Relaxed point defects in TaRu7 (P-6m2)

Each is one defect in a periodic cell, named by the atoms that it adds and removes. Nearby atoms may have rearranged, and its site needn't be the most stable one. Unless it was free, the lattice is the bulk crystal's, which may come from another functional.

One Ru vacancy (Ru41Ta6), relaxed in r2SCAN:
47
Lattice="8.1999 4.7342 0 -8.1999 4.7342 0 2.7333 4.7342 8.6611" pbc="T T T"
Ru 4.123 2.381 0.003
Ta -8.172 4.741 0.001
Ta -2.718 4.725 0
Ru -0.004 4.668 0.004
Ru 5.472 4.696 0
Ru -1.395 7.108 0.011
Ru 1.403 7.116 0
Ru 0.021 3.141 2.185
Ru 2.713 3.093 2.172
Ru -4.144 5.546 2.16
Ru -1.333 5.543 2.174
Ru 1.318 5.531 2.156
Ru 4.144 5.55 2.155
Ru -6.79 5.575 2.168
Ru 6.8 5.57 2.167
Ru 0 7.843 2.157
Ru 5.463 7.849 2.172
Ru -2.721 7.891 2.165
Ru 2.741 7.876 2.161
Ru 0 4.7 4.334
Ta 2.736 4.732 4.331
Ru -4.083 7.126 4.321
Ru -1.393 7.116 4.331
Ru 1.396 7.118 4.327
Ru 4.068 7.118 4.322
Ru 6.857 7.13 4.345
Ru 9.536 7.121 4.339
Ru -2.746 9.441 4.34
Ru 2.72 9.433 4.316
Ta -0.005 9.47 4.319
Ta 5.463 9.472 4.342
Ru -1.325 5.547 6.504
Ru 1.336 5.561 6.505
Ru 4.145 5.572 6.489
Ru 5.444 7.827 6.493
Ru -2.728 7.88 6.496
Ru -0.001 7.851 6.487
Ru 2.757 7.88 6.476
Ru 8.216 7.891 6.5
Ru -1.408 10.284 6.501
Ru 1.401 10.281 6.489
Ru 4.043 10.263 6.494
Ru 2.732 12.573 6.506
Ru -1.387 7.122 8.65
Ru 1.422 7.138 8.657
Ru -2.734 9.442 8.658
Ta 5.475 9.441 8.66
